Relaxed structures from a DFT study of a free-standing 2.11 nm diameter [100] nanowire of Al (Fm-3m); 88 atoms per repeat

They can include metastable forms, forms that only their symmetry keeps from distorting, and reference structures, such as a clean host or a free molecule. Many lattices were held, and may come from another functional.

A wire (88 Al atoms), relaxed in PBEsol:
88
Lattice="3.9884 0 0 0 31.5 0 0 -15.75 27.2798" pbc="T F F"
Al 1.994 5.1 3.866
Al 1.994 7.875 3.906
Al 1.994 10.65 3.866
Al 0 3.599 5.066
Al 0 12.151 5.066
Al 0 6.461 5.261
Al 0 9.289 5.261
Al 1.994 2.126 6.475
Al 1.994 13.624 6.475
Al 1.994 4.98 6.621
Al 1.994 10.77 6.621
Al 1.994 7.875 6.681
Al 0 0.71 7.891
Al 0 15.04 7.891
Al 0 3.572 7.957
Al 0 6.422 8.029
Al 0 9.328 8.029
Al 0 12.178 7.957
Al 1.994 2.192 9.337
Al 1.994 13.558 9.337
Al 1.994 -0.699 9.364
Al 1.994 5.024 9.406
Al 1.994 7.875 9.422
Al 1.994 10.726 9.406
Al 1.994 16.449 9.364
Al 0 0.856 10.745
Al 0 14.894 10.745
Al 0 3.641 10.789
Al 0 6.46 10.823
Al 0 9.29 10.823
Al 0 12.109 10.789
Al 0 -1.899 10.865
Al 0 17.649 10.865
Al 1.994 -0.504 12.226
Al 1.994 2.264 12.187
Al 1.994 5.058 12.225
Al 1.994 7.875 12.235
Al 1.994 10.692 12.225
Al 1.994 13.486 12.187
Al 1.994 16.254 12.226
Al 0 -1.859 13.64
Al 0 0.916 13.64
Al 0 3.657 13.64
Al 0 6.47 13.64
Al 0 9.28 13.64
Al 0 12.094 13.64
Al 0 14.834 13.64
Al 0 17.609 13.64
Al 1.994 7.875 15.044
Al 1.994 -0.504 15.053
Al 1.994 2.264 15.093
Al 1.994 5.058 15.055
Al 1.994 10.692 15.055
Al 1.994 13.486 15.093
Al 1.994 16.254 15.053
Al 0 -1.899 16.415
Al 0 17.649 16.415
Al 0 0.856 16.535
Al 0 3.641 16.491
Al 0 6.46 16.457
Al 0 9.29 16.457
Al 0 12.109 16.491
Al 0 14.894 16.535
Al 1.994 -0.699 17.916
Al 1.994 2.192 17.943
Al 1.994 5.024 17.874
Al 1.994 7.875 17.858
Al 1.994 10.726 17.874
Al 1.994 13.558 17.943
Al 1.994 16.449 17.916
Al 0 3.572 19.323
Al 0 6.422 19.251
Al 0 9.328 19.251
Al 0 12.178 19.323
Al 0 0.71 19.389
Al 0 15.04 19.389
Al 1.994 7.875 20.598
Al 1.994 4.98 20.659
Al 1.994 10.77 20.659
Al 1.994 2.126 20.805
Al 1.994 13.624 20.805
Al 0 6.461 22.019
Al 0 9.289 22.019
Al 0 3.599 22.214
Al 0 12.151 22.214
Al 1.994 5.1 23.414
Al 1.994 7.875 23.373
Al 1.994 10.65 23.414

A wire (88 Al atoms), relaxed in r2SCAN:
88
Lattice="3.9884 0 0 0 31.5 0 0 -15.75 27.2798" pbc="T F F"
Al 1.994 5.134 3.914
Al 1.994 10.617 3.914
Al 1.994 7.875 3.961
Al 0 3.647 5.12
Al 0 12.103 5.12
Al 0 6.478 5.284
Al 0 9.272 5.284
Al 1.994 2.164 6.523
Al 1.994 13.586 6.523
Al 1.994 4.999 6.645
Al 1.994 10.751 6.645
Al 1.994 7.875 6.706
Al 0 0.757 7.929
Al 0 14.993 7.929
Al 0 3.589 7.974
Al 0 6.429 8.041
Al 0 9.321 8.041
Al 0 12.161 7.974
Al 1.994 -0.646 9.411
Al 1.994 2.209 9.354
Al 1.994 5.023 9.412
Al 1.994 7.875 9.435
Al 1.994 10.727 9.412
Al 1.994 13.541 9.354
Al 1.994 16.396 9.411
Al 0 0.88 10.764
Al 0 3.647 10.788
Al 0 6.463 10.835
Al 0 9.287 10.835
Al 0 12.103 10.788
Al 0 14.87 10.764
Al 0 -1.851 10.899
Al 0 17.601 10.899
Al 1.994 -0.481 12.243
Al 1.994 2.276 12.194
Al 1.994 5.07 12.229
Al 1.994 7.875 12.244
Al 1.994 10.68 12.229
Al 1.994 13.474 12.194
Al 1.994 16.231 12.243
Al 0 -1.805 13.64
Al 0 0.941 13.64
Al 0 3.67 13.64
Al 0 6.479 13.64
Al 0 9.271 13.64
Al 0 12.08 13.64
Al 0 14.809 13.64
Al 0 17.555 13.64
Al 1.994 -0.481 15.037
Al 1.994 7.875 15.036
Al 1.994 16.231 15.037
Al 1.994 2.276 15.086
Al 1.994 5.07 15.051
Al 1.994 10.68 15.051
Al 1.994 13.474 15.086
Al 0 -1.851 16.381
Al 0 6.463 16.445
Al 0 9.287 16.445
Al 0 17.601 16.381
Al 0 0.88 16.516
Al 0 3.647 16.492
Al 0 12.103 16.492
Al 0 14.87 16.516
Al 1.994 7.875 17.844
Al 1.994 -0.646 17.868
Al 1.994 2.209 17.926
Al 1.994 5.023 17.868
Al 1.994 10.727 17.868
Al 1.994 13.541 17.926
Al 1.994 16.396 17.869
Al 0 6.429 19.239
Al 0 9.321 19.239
Al 0 3.589 19.305
Al 0 12.161 19.305
Al 0 0.757 19.351
Al 0 14.993 19.351
Al 1.994 4.999 20.634
Al 1.994 7.875 20.573
Al 1.994 10.751 20.634
Al 1.994 2.164 20.757
Al 1.994 13.586 20.757
Al 0 6.478 21.996
Al 0 9.272 21.996
Al 0 3.647 22.16
Al 0 12.103 22.16
Al 1.994 7.875 23.319
Al 1.994 5.133 23.366
Al 1.994 10.616 23.366
